Relaxed structures: P63/mmc MgMoN2(0001) on Fddd Ag2SO4(001)

4 cells of MgMoN2(0001) on 1 of Ag2SO4(001), with [11-20] along [100]; the film is strained by +0.9% and −0.7% in the plane and +0.1% along its normal. The learned potential PET-MAD placed the film on the substrate, for up to three pairs of terminations. DFT then relaxed up to 6 Å on each side of the interface, with the rest of the substrate held and the rest of the film rigid, and the same atoms of each slab alone.

The interface (12 Ag, 20 Mg, 20 Mo, 40 N, 24 O and 6 S atoms), relaxed in r2SCAN+rVV10:
122
Lattice="5.7743 0 0 -2.8872 5.0776 0 0 0 60.48" pbc="T T F"
O 2.289 1.649 7.544
O 0.593 3.422 7.546
S 1.444 2.54 8.374
Ag 4.267 0.809 8.474
Ag -1.372 4.308 8.467
O 0.576 1.674 9.248
O 2.321 3.407 9.236
O 3.74 0.867 10.836
O -0.854 4.212 10.835
Ag 0.043 1.814 11.619
Ag 2.838 3.274 11.612
S 2.887 0 11.689
O 2.043 0.868 12.549
O 0.844 4.21 12.549
O -0.6 1.671 13.986
O 3.487 3.407 13.986
Ag 1.444 0.698 14.845
S -1.444 2.539 14.845
Ag 1.444 4.38 14.845
O 3.487 1.671 15.703
O -0.6 3.407 15.703
O 0.844 0.868 17.141
O 2.043 4.21 17.141
S 0 0 17.999
Ag 2.887 1.841 17.999
Ag 0 3.237 17.999
O 4.93 0.868 18.857
O -2.043 4.21 18.857
O 2.224 1.79 20.278
O 0.319 3.3 20.357
Ag 4.158 0.591 21.066
S 1.288 2.507 21.175
Ag -1.671 4.222 21.282
O 0.534 1.483 21.971
O 1.999 3.423 22.092
O 3.483 1.128 23.307
O -0.899 4.304 23.691
Ag -0.186 2.031 24.106
S 2.794 0.302 24.294
O 1.872 1.185 25.109
O 0.909 4.775 25.227
Ag -1.457 3.122 26.259
Mg 1.349 1.56 26.953
Mg 1.326 4.938 27.112
N -0.092 0.703 28.272
N 2.767 0.706 28.288
N 1.34 3.221 28.27
N -1.547 3.22 28.351
Mo 4.225 1.549 29.541
Mo -0.114 4.072 29.535
Mo 2.793 4.071 29.53
Mo 1.339 1.54 29.572
N -0.106 0.69 30.835
N 2.783 0.692 30.839
N -1.549 3.233 30.838
N 1.34 3.236 30.833
Mg -0.105 2.385 32.16
Mg 2.782 2.385 32.161
Mg -1.549 4.923 32.16
Mg 1.338 4.923 32.154
N 1.339 1.538 33.507
N 4.226 1.538 33.507
N -0.105 4.077 33.507
N 2.782 4.077 33.507
Mo -0.108 0.692 34.801
Mo 2.779 0.692 34.801
Mo -1.551 3.231 34.801
Mo 1.336 3.231 34.801
N 1.339 1.535 36.094
N 4.226 1.535 36.094
N -0.105 4.074 36.094
N 2.782 4.074 36.094
Mg -0.104 2.383 37.428
Mg 2.783 2.383 37.428
Mg -1.548 4.922 37.428
Mg 1.339 4.922 37.428
N -0.103 0.693 38.766
N 2.784 0.693 38.766
N -1.547 3.232 38.766
N 1.34 3.232 38.766
Mo 1.343 1.539 40.058
Mo 4.23 1.539 40.058
Mo -0.101 4.078 40.058
Mo 2.786 4.078 40.058
N -0.104 0.695 41.352
N 2.784 0.695 41.352
N -1.547 3.234 41.352
N 1.34 3.234 41.352
Mg -0.104 2.386 42.689
Mg 2.783 2.386 42.689
Mg -1.548 4.925 42.689
Mg 1.34 4.925 42.689
N 1.339 1.538 44.023
N 4.226 1.538 44.023
N -0.105 4.077 44.023
N 2.782 4.077 44.023
Mo -0.108 0.692 45.317
Mo 2.779 0.692 45.317
Mo -1.551 3.231 45.317
Mo 1.336 3.231 45.317
N 1.339 1.535 46.61
N 4.226 1.535 46.61
N -0.105 4.074 46.61
N 2.782 4.074 46.61
Mg -1.547 4.918 47.948
Mg 1.34 4.918 47.948
Mg -0.103 2.389 47.952
Mg 2.784 2.389 47.952
N -0.102 0.678 49.246
N 2.785 0.678 49.246
N -1.545 3.247 49.289
N 1.342 3.247 49.289
Mo 1.344 1.523 50.523
Mo 4.231 1.523 50.523
Mo -0.101 4.093 50.597
Mo 2.786 4.093 50.597
N -0.102 0.707 51.764
N 2.785 0.707 51.764
N -1.545 3.214 51.835
N 1.342 3.214 51.835
Mg -0.1 2.338 53.006
Mg 2.787 2.338 53.006

The strained slab of P63/mmc MgMoN2(0001) alone (20 Mg, 20 Mo and 40 N atoms), relaxed in r2SCAN+rVV10:
80
Lattice="5.7743 0 0 -2.8872 5.0776 0 0 0 40.32" pbc="T T F"
Mg 1.223 1.633 7.171
Mg 1.22 4.998 7.338
N -0.21 0.782 8.466
N 2.652 0.782 8.468
N 1.221 3.299 8.464
N -1.666 3.312 8.558
Mo 4.108 1.651 9.719
Mo -0.247 4.145 9.721
Mo 2.689 4.145 9.721
Mo 1.221 1.62 9.763
N -0.223 0.776 11.021
N 2.665 0.776 11.021
N -1.666 3.314 11.042
N 1.221 3.312 11.021
Mg 1.221 5.004 12.34
Mg -0.222 2.466 12.357
Mg 2.664 2.466 12.357
Mg -1.666 5.006 12.357
N 1.221 1.619 13.7
N 4.108 1.619 13.7
N -0.223 4.158 13.7
N 2.664 4.158 13.7
Mo -0.225 0.773 14.993
Mo 2.662 0.773 14.993
Mo -1.669 3.312 14.993
Mo 1.218 3.312 14.993
N 1.221 1.616 16.287
N 4.108 1.616 16.287
N -0.223 4.155 16.287
N 2.665 4.155 16.287
Mg -0.222 2.464 17.621
Mg 2.665 2.464 17.621
Mg -1.665 5.003 17.621
Mg 1.222 5.003 17.621
N -0.221 0.774 18.958
N 2.666 0.774 18.958
N -1.664 3.313 18.958
N 1.223 3.313 18.958
Mo 1.225 1.62 20.251
Mo 4.112 1.62 20.251
Mo -0.218 4.159 20.251
Mo 2.669 4.159 20.251
N -0.221 0.777 21.544
N 2.666 0.777 21.544
N -1.665 3.315 21.544
N 1.223 3.315 21.544
Mg -0.222 2.467 22.881
Mg 2.666 2.467 22.881
Mg -1.665 5.006 22.881
Mg 1.222 5.006 22.881
N 1.221 1.619 24.216
N 4.108 1.619 24.216
N -0.223 4.158 24.216
N 2.664 4.158 24.216
Mo -0.225 0.773 25.509
Mo 2.662 0.773 25.509
Mo -1.669 3.312 25.509
Mo 1.218 3.312 25.509
N 1.221 1.616 26.802
N 4.108 1.616 26.802
N -0.223 4.155 26.802
N 2.665 4.155 26.802
Mg -0.22 2.47 28.145
Mg 2.667 2.47 28.145
Mg -1.665 4.999 28.14
Mg 1.223 4.999 28.14
N -0.22 0.759 29.438
N 2.667 0.759 29.438
N -1.663 3.328 29.482
N 1.224 3.328 29.482
Mo 1.226 1.604 30.715
Mo 4.114 1.604 30.715
Mo -0.218 4.174 30.789
Mo 2.669 4.174 30.789
N -0.22 0.788 31.956
N 2.667 0.788 31.956
N -1.663 3.295 32.028
N 1.224 3.295 32.028
Mg -0.218 2.42 33.198
Mg 2.669 2.42 33.198
